Relaxed surfaces of CaGeO3 (Pnma)

Miller indices refer to the conventional cell with roughly a = 5.3 Å, b = 7.4 Å, c = 5.3 Å. A slab's termination, or an adsorbate's site, needn't be the most stable one. Unless it was free, the lattice is the bulk crystal's, which may come from another functional.

A (210) slab (40 Ca, 40 Ge and 120 O atoms), relaxed in r2SCAN with the first 68 atoms held:
200
Lattice="10.5217 0 0 0 15.8066 0 0 0 27.4729" pbc="T T F"
O 2.986 7.895 11.81
O 8.247 7.895 11.81
O 4.905 15.798 11.81
O 10.166 15.798 11.81
Ca 2.594 0.074 12.043
Ca 7.855 0.074 12.043
Ca 0.037 7.978 12.043
Ca 5.298 7.978 12.043
O 3.755 2.393 12.227
O 9.015 2.393 12.227
O 4.137 10.297 12.227
O 9.398 10.297 12.227
Ge 2.63 6.161 12.491
Ge 7.891 6.161 12.491
Ge 0 14.064 12.491
Ge 5.261 14.064 12.491
O 1.124 2.025 12.755
O 6.385 2.025 12.755
O 1.506 9.928 12.755
O 6.767 9.928 12.755
Ca 5.224 4.344 12.939
Ca 10.485 4.344 12.939
Ca 2.667 12.247 12.939
Ca 7.928 12.247 12.939
O 2.275 4.427 13.173
O 7.536 4.427 13.173
O 0.356 12.33 13.173
O 5.617 12.33 13.173
O 4.137 6.293 13.647
O 9.398 6.293 13.647
O 3.755 14.197 13.647
O 9.015 14.197 13.647
Ge 2.63 2.651 13.736
Ge 7.891 2.651 13.736
Ge 0 10.554 13.736
Ge 5.261 10.554 13.736
O 1.506 6.912 13.825
O 6.767 6.912 13.825
O 1.124 14.815 13.825
O 6.385 14.815 13.825
O 2.986 0.875 14.3
O 8.247 0.875 14.3
O 4.905 8.779 14.3
O 10.166 8.779 14.3
Ca 0.037 0.958 14.533
Ca 5.298 0.958 14.533
Ca 2.594 8.861 14.533
Ca 7.855 8.861 14.533
O 4.137 3.277 14.718
O 9.398 3.277 14.718
O 3.755 11.18 14.718
O 9.015 11.18 14.718
Ge 0 7.044 14.982
Ge 5.261 7.044 14.982
Ge 2.63 14.948 14.982
Ge 7.891 14.948 14.982
O 1.506 2.909 15.246
O 6.767 2.909 15.246
O 1.124 10.812 15.246
O 6.385 10.812 15.246
Ca 2.667 5.228 15.43
Ca 7.928 5.228 15.43
Ca 5.224 13.131 15.43
Ca 10.485 13.131 15.43
O 0.356 5.31 15.663
O 5.617 5.31 15.663
O 2.275 13.214 15.663
O 7.536 13.214 15.663
O 1.036 3.515 6.479
O 1.595 11.418 6.479
O 3.917 4.545 7.272
O 9.236 12.448 7.272
Ge 2.312 3.992 7.455
Ge 0.318 11.896 7.455
Ca 9.98 2.382 7.626
Ca 3.172 10.286 7.626
O 0.767 0.462 7.734
O 1.864 8.365 7.734
O 7.683 2.1 7.888
Ca 5.316 2.894 7.882
O 5.47 10.003 7.888
Ca 7.836 10.798 7.882
O 5.586 0.366 7.971
O 7.566 8.269 7.971
Ca 8.33 6.205 8.182
Ca 4.822 14.108 8.182
O 3.003 2.281 8.277
O 10.149 10.184 8.277
Ge 7.126 0.666 8.689
Ge 2.173 0.752 8.666
O 9.546 4.44 8.721
Ge 6.027 8.569 8.689
Ge 0.457 8.655 8.666
O 3.606 12.344 8.721
O 6.572 4.791 8.876
O 1.745 4.963 8.908
O 6.58 12.694 8.876
O 0.885 12.866 8.908
O 5.051 7.093 9.029
O 8.101 14.996 9.029
O 10.204 7.107 9.076
O 2.948 15.01 9.076
Ca 2.763 7.104 9.442
Ca 10.389 15.007 9.442
O 9.583 1.541 9.771
O 3.569 9.444 9.771
Ge 0.121 5.161 9.933
Ge 5.478 5.584 9.941
Ge 2.509 13.064 9.933
Ge 7.675 13.487 9.941
O 5.129 3.002 10.218
Ca 8.086 3.335 10.18
O 8.023 10.906 10.218
Ca 5.066 11.239 10.18
O 1.676 1.219 10.34
O 0.954 9.122 10.34
O 6.852 1.141 10.382
O 6.3 9.044 10.382
Ca 2.761 3.423 10.452
Ca 10.392 11.326 10.452
O 0.499 3.593 10.836
O 2.132 11.496 10.836
O 3.931 5.411 10.859
O 9.221 13.315 10.859
Ge 0.047 1.81 11.218
O 9.045 5.405 11.156
O 1.22 6.081 11.225
Ge 2.584 9.713 11.218
O 4.107 13.308 11.156
O 1.411 13.984 11.225
Ge 5.343 1.664 11.332
Ge 7.809 9.567 11.332
O 6.34 5.975 11.449
O 6.812 13.879 11.449
O 8.932 7.184 16.043
O 4.22 15.087 16.043
Ge 5.182 3.635 16.153
Ge 10.52 3.57 16.249
O 3.796 7.2 16.193
Ge 2.632 11.473 16.249
Ge 7.971 11.538 16.153
O 9.356 15.103 16.193
O 1.043 7.743 16.342
O 1.587 15.646 16.342
O 6.497 7.879 16.454
O 6.655 15.782 16.454
O 10.053 1.738 16.674
O 3.099 9.641 16.674
Ca 7.797 1.924 16.951
Ca 5.356 9.827 16.951
O 3.673 4.127 17.086
O 8.823 4.082 17.13
O 4.329 11.986 17.13
O 9.479 12.031 17.086
Ca 2.401 1.928 17.274
O 5.51 2.38 17.331
Ca 0.229 9.831 17.274
O 7.642 10.283 17.331
Ge 7.959 7.584 17.443
Ge 5.193 15.487 17.443
Ge 10.211 0.184 17.654
O 0.963 3.766 17.722
Ge 2.941 8.087 17.654
O 1.668 11.669 17.722
O 7.443 6.049 18.333
O 5.709 13.952 18.333
Ca 0.469 6.601 18.357
Ca 2.161 14.504 18.357
O 4.135 0.432 18.567
O 2.714 6.258 18.596
O 9.017 8.336 18.567
O 10.438 14.162 18.596
O 8.673 0.579 18.711
O 0.993 0.748 18.729
O 4.479 8.483 18.711
O 1.638 8.651 18.729
Ge 8.491 4.62 18.768
Ge 3.46 4.665 18.767
Ge 4.661 12.524 18.768
Ge 9.692 12.569 18.767
O 7.56 3.198 19.319
O 5.593 11.101 19.319
Ca 5.144 2.372 19.617
O 2.894 3.201 19.554
O 5.01 4.765 19.567
Ca 8.008 10.275 19.617
O 10.259 11.104 19.554
O 8.142 12.668 19.567
O 9.836 5.064 19.698
Ca 5.727 6.78 19.669
O 3.316 12.967 19.698
Ca 7.425 14.683 19.669
Ca 0.686 2.93 19.804
Ca 1.945 10.833 19.804
Ge 8.264 1.707 20.15
Ge 4.889 9.611 20.15
O 6.772 0.913 20.54
O 6.38 8.817 20.54
O 9.592 2.072 21.095
O 3.56 9.975 21.095
